Relaxed structures: I-42d CuAlS2(110) on Fm-3m BaF2(111)

3 cells of CuAlS2(110) on 7 of BaF2(111), with [1-10] along [1-21]; the film is strained by +1.0% and −2.8% in the plane and +1.2% along its normal. The learned potential PET-MAD placed the film on the substrate, for up to three pairs of terminations. DFT then relaxed up to 6 Å on each side of the interface, with the rest of the substrate held and the rest of the film rigid, and the same atoms of each slab alone.

The interface (30 Al, 42 Ba, 30 Cu, 84 F and 60 S atoms), relaxed in r2SCAN+rVV10:
246
Lattice="0 7.5386 0 -15.2334 -3.7693 0 0 0 53.76" pbc="T T F"
F -13.057 -0.002 7.349
F -8.704 -0.002 7.349
F -4.352 -0.002 7.349
F -10.881 3.768 7.349
F -6.528 3.768 7.349
F -2.176 3.768 7.349
F 0 7.537 7.349
Ba -13.06 -2.518 8.174
Ba -10.884 1.251 8.174
Ba -6.532 1.251 8.174
Ba -2.179 1.251 8.174
Ba -8.708 5.02 8.174
Ba -4.355 5.02 8.174
Ba -0.003 5.02 8.174
F -10.882 -1.26 9.081
F -6.529 -1.26 9.081
F -13.058 2.509 9.081
F -8.706 2.509 9.081
F -4.353 2.509 9.081
F -0.001 2.509 9.081
F -2.177 6.278 9.081
F -13.056 -2.511 10.818
F -10.88 1.258 10.818
F -6.528 1.258 10.818
F -2.175 1.258 10.818
F -8.704 5.028 10.818
F -4.352 5.027 10.818
F 0.001 5.027 10.818
Ba -10.886 -1.257 11.727
Ba -6.533 -1.257 11.727
Ba -13.062 2.512 11.727
Ba -8.709 2.512 11.727
Ba -4.357 2.512 11.727
Ba -0.005 2.512 11.727
Ba -2.181 6.282 11.727
F -13.057 0 12.629
F -8.705 0 12.629
F -4.352 0 12.629
F 0 0 12.629
F -10.881 3.769 12.629
F -6.529 3.769 12.629
F -2.176 3.769 12.629
F -10.881 -1.256 14.405
F -6.529 -1.256 14.405
F -13.057 2.513 14.405
F -8.705 2.513 14.405
F -4.352 2.513 14.405
F 0 2.513 14.405
F -2.176 6.282 14.405
Ba -13.057 0 15.294
Ba -8.705 0 15.294
Ba -4.352 0 15.294
Ba 0 0 15.294
Ba -10.881 3.769 15.294
Ba -6.529 3.769 15.294
Ba -2.176 3.769 15.294
F -13.057 -2.513 16.182
F -10.881 1.256 16.182
F -6.529 1.256 16.182
F -2.176 1.256 16.182
F -8.705 5.026 16.182
F -4.352 5.026 16.182
F 0 5.026 16.182
F -13.057 0 17.959
F -8.705 0 17.959
F -4.352 0 17.959
F 0 0 17.959
F -10.881 3.769 17.959
F -6.529 3.769 17.959
F -2.176 3.769 17.959
Ba -13.057 -2.513 18.848
Ba -10.881 1.256 18.848
Ba -6.529 1.256 18.848
Ba -2.176 1.256 18.848
Ba -8.705 5.026 18.848
Ba -4.352 5.026 18.848
Ba 0 5.026 18.848
F -10.881 -1.256 19.736
F -6.529 -1.256 19.736
F -13.057 2.513 19.736
F -8.705 2.513 19.736
F -4.352 2.513 19.736
F 0 2.513 19.736
F -2.176 6.282 19.736
F -13.057 -2.513 21.513
F -10.881 1.256 21.513
F -6.529 1.256 21.513
F -2.176 1.256 21.513
F -8.705 5.026 21.513
F -4.352 5.026 21.513
F 0 5.026 21.513
Ba -15.224 -1.279 22.382
Ba -10.891 -1.26 22.416
Ba -6.503 -1.261 22.398
Ba -13.051 2.518 22.415
Ba -8.703 2.519 22.406
Ba -4.358 2.522 22.439
Ba -2.193 6.289 22.424
F -8.714 -0.038 23.25
F -2.125 3.754 23.216
F -13.035 0.04 23.327
F -4.352 0.036 23.343
F -15.225 3.712 23.346
F -6.565 3.768 23.308
F -10.899 3.805 23.355
F -15.005 -1.328 24.984
F -6.395 -1.318 25.028
F -8.875 2.446 25.02
F -12.942 2.522 25.139
F -4.331 2.753 25.079
F -2.311 6.141 25.072
F -11.023 -1.247 25.196
Ba -8.596 -0.07 25.858
Ba -2.016 3.683 25.864
Ba -13.144 0.058 25.978
Ba -4.373 0.085 26.015
F -2.166 1.214 26.004
Ba -10.779 3.766 26.033
Ba -6.533 3.798 25.998
Ba -0.098 7.428 25.994
F -6.53 1.323 26.144
F -8.715 5.017 26.429
F -15.208 1.236 26.63
F -4.54 5.256 27.579
F -14.636 -1.912 27.679
F -9.738 1.637 27.72
S -12.608 3.453 28.692
S -7.446 -0.312 28.814
S -2.423 3.345 28.904
S -2.395 -0.493 28.958
Al -13.773 -2.248 29.141
S -12.46 -0.401 29.076
Al -8.732 1.46 29.14
S -7.505 3.366 29.086
Al -3.666 5.143 29.096
Cu -13.47 1.607 29.54
Cu -3.36 1.475 29.566
Cu -8.419 5.413 29.579
Cu -11.53 3.288 30.738
Cu -6.427 -0.5 30.841
S -15.146 -2.349 30.911
S -10.077 1.483 30.944
Al -6.242 3.331 30.938
Cu -1.29 3.275 30.869
S -5.004 5.213 30.903
Al -1.185 7.089 30.877
S -10.138 -2.357 30.985
Al -11.276 -0.412 30.985
S -15.187 1.417 30.959
S -5.062 1.4 31.002
Cu -13.88 -2.35 32.835
S -7.561 -0.489 32.845
S -12.62 -0.433 32.798
S -2.44 -0.436 32.767
Al -13.899 1.427 32.821
Cu -8.798 1.437 32.845
Al -3.733 1.413 32.828
S -12.615 3.28 32.818
S -7.523 3.337 32.802
S -2.473 3.284 32.845
Al -8.817 5.177 32.825
Cu -3.731 5.205 32.822
S -10.08 -2.374 34.686
S -15.167 -2.324 34.738
Cu -11.357 -0.468 34.704
Al -6.279 -0.462 34.71
S -15.158 1.395 34.686
S -10.09 1.446 34.738
S -5.002 1.395 34.686
Al -11.356 3.307 34.71
Cu -6.279 3.302 34.704
Al -1.201 3.307 34.71
S -5.012 5.215 34.738
Cu -1.202 7.071 34.704
Al -13.894 -2.346 36.597
S -12.618 -0.489 36.621
S -2.463 -0.489 36.621
S -7.551 -0.439 36.57
Cu -13.896 1.416 36.602
Al -8.817 1.423 36.597
Cu -3.741 1.416 36.602
S -12.629 3.33 36.57
S -7.541 3.28 36.621
S -2.473 3.33 36.57
Cu -8.819 5.185 36.602
Al -3.739 5.193 36.597
S -15.158 -2.374 38.463
S -10.09 -2.324 38.515
Al -11.356 -0.462 38.487
Cu -6.279 -0.467 38.481
S -15.167 1.446 38.515
S -10.08 1.395 38.463
S -5.012 1.446 38.515
Cu -11.357 3.302 38.481
Al -6.279 3.307 38.487
Cu -1.202 3.302 38.481
S -5.002 5.164 38.463
Al -1.201 7.076 38.487
S -12.629 -0.439 40.347
S -2.473 -0.439 40.347
S -7.551 3.33 40.347
Cu -13.896 -2.354 40.379
S -7.541 -0.489 40.399
Al -13.894 1.423 40.374
Cu -8.819 1.416 40.379
Al -3.739 1.423 40.374
S -12.618 3.28 40.399
S -2.463 3.28 40.399
Al -8.817 5.193 40.374
Cu -3.741 5.185 40.379
S -10.099 -2.381 42.247
S -15.177 1.388 42.247
S -5.021 1.388 42.247
S -15.146 -2.33 42.277
Cu -11.357 -0.456 42.28
Al -6.285 -0.487 42.264
S -10.068 1.439 42.277
Al -11.362 3.282 42.264
Cu -6.279 3.313 42.28
Al -1.207 3.282 42.264
S -4.991 5.208 42.277
Cu -1.201 7.082 42.28
S -7.61 -0.481 44.079
S -12.688 3.288 44.079
S -2.532 3.288 44.079
Al -13.868 -2.318 44.161
S -12.673 -0.412 44.162
S -2.517 -0.412 44.162
Al -8.79 1.452 44.161
S -7.595 3.357 44.162
Al -3.712 5.221 44.161
Cu -14.171 1.479 44.347
Cu -4.016 1.479 44.347
Cu -9.094 5.248 44.347
Al -10.888 -0.62 45.484
Cu -5.887 -0.411 45.485
Al -5.81 3.149 45.484
Cu -10.965 3.359 45.485
Cu -0.809 3.359 45.485
Al -0.732 6.918 45.484
S -15.099 -2.415 46.021
S -10.021 1.354 46.021
S -4.944 5.124 46.021
S -10.069 -2.383 46.394
S -15.147 1.387 46.394
S -4.991 1.387 46.394

The strained slab of I-42d CuAlS2(110) alone (30 Al, 30 Cu and 60 S atoms), relaxed in r2SCAN+rVV10:
120
Lattice="0 7.5386 0 -15.2334 -3.7693 0 0 0 30.72" pbc="T T F"
S -7.484 -0.497 6.495
S -12.562 3.273 6.495
S -2.407 3.272 6.495
S -12.528 -0.521 6.858
S -2.372 -0.522 6.858
S -7.45 3.248 6.858
Al -13.402 -2.497 7.392
Al -8.325 1.272 7.392
Cu -13.486 1.484 7.383
Cu -3.33 1.483 7.383
Al -3.247 5.041 7.393
Cu -8.408 5.253 7.383
Cu -6.497 -0.419 8.539
Cu -11.575 3.35 8.539
Cu -1.419 3.35 8.539
S -15.179 -2.298 8.73
Al -11.302 -0.435 8.726
S -10.101 1.471 8.73
Al -6.224 3.334 8.726
S -5.024 5.24 8.73
Al -1.147 7.103 8.726
S -10.114 -2.364 8.817
S -15.192 1.405 8.817
S -5.036 1.405 8.817
Cu -13.866 -2.347 10.621
S -7.523 -0.504 10.649
S -12.573 -0.449 10.613
S -2.417 -0.449 10.613
Al -13.868 1.394 10.641
Cu -8.788 1.423 10.621
Al -3.712 1.394 10.641
S -12.601 3.266 10.649
S -7.495 3.321 10.613
S -2.445 3.266 10.649
Al -8.79 5.163 10.641
Cu -3.71 5.192 10.621
S -10.048 -2.386 12.502
Cu -11.325 -0.48 12.521
Al -6.247 -0.474 12.526
S -15.126 1.383 12.502
S -4.97 1.383 12.502
Al -11.325 3.295 12.526
Cu -6.248 3.29 12.521
Al -1.169 3.295 12.526
Cu -1.17 7.059 12.521
S -15.136 -2.336 12.555
S -10.058 1.434 12.555
S -4.98 5.203 12.555
Al -13.863 -2.358 14.413
S -12.587 -0.501 14.438
S -7.519 -0.451 14.386
S -2.431 -0.501 14.438
Cu -13.865 1.403 14.418
Al -8.785 1.411 14.413
Cu -3.709 1.403 14.418
S -12.597 3.318 14.386
S -7.509 3.268 14.438
S -2.441 3.318 14.386
Cu -8.787 5.173 14.418
Al -3.707 5.18 14.413
S -15.126 -2.386 16.279
S -10.058 -2.336 16.332
Al -11.325 -0.474 16.303
Cu -6.248 -0.48 16.298
S -15.136 1.434 16.332
S -10.048 1.383 16.279
S -4.98 1.434 16.332
Cu -11.325 3.29 16.298
Al -6.247 3.295 16.303
Cu -1.17 3.29 16.298
S -4.97 5.152 16.279
Al -1.169 7.064 16.303
Cu -13.865 -2.366 18.195
S -12.597 -0.451 18.163
S -7.509 -0.501 18.215
S -2.441 -0.451 18.163
Al -13.863 1.411 18.19
Cu -8.787 1.403 18.195
Al -3.707 1.411 18.19
S -12.587 3.268 18.215
S -7.519 3.318 18.163
S -2.431 3.268 18.215
Al -8.785 5.18 18.19
Cu -3.709 5.173 18.195
S -10.067 -2.394 20.064
S -15.114 -2.342 20.093
Cu -11.325 -0.468 20.096
Al -6.253 -0.499 20.08
S -15.145 1.376 20.064
S -10.037 1.427 20.093
S -4.989 1.376 20.064
Al -11.331 3.27 20.08
Cu -6.247 3.301 20.096
Al -1.175 3.27 20.08
S -4.959 5.196 20.093
Cu -1.17 7.07 20.096
S -7.578 -0.493 21.896
S -12.656 3.276 21.896
S -2.501 3.276 21.896
Al -13.836 -2.33 21.978
S -12.641 -0.424 21.978
S -2.485 -0.424 21.978
Al -8.758 1.44 21.978
S -7.563 3.345 21.978
Al -3.681 5.209 21.978
Cu -14.14 1.467 22.163
Cu -3.984 1.467 22.163
Cu -9.062 5.236 22.163
Al -10.856 -0.632 23.3
Cu -5.855 -0.423 23.302
Al -5.778 3.137 23.3
Cu -10.933 3.347 23.302
Cu -0.778 3.347 23.302
Al -0.7 6.906 23.3
S -15.067 -2.427 23.837
S -9.99 1.342 23.837
S -4.912 5.111 23.837
S -10.037 -2.395 24.21
S -15.115 1.375 24.21
S -4.96 1.375 24.21
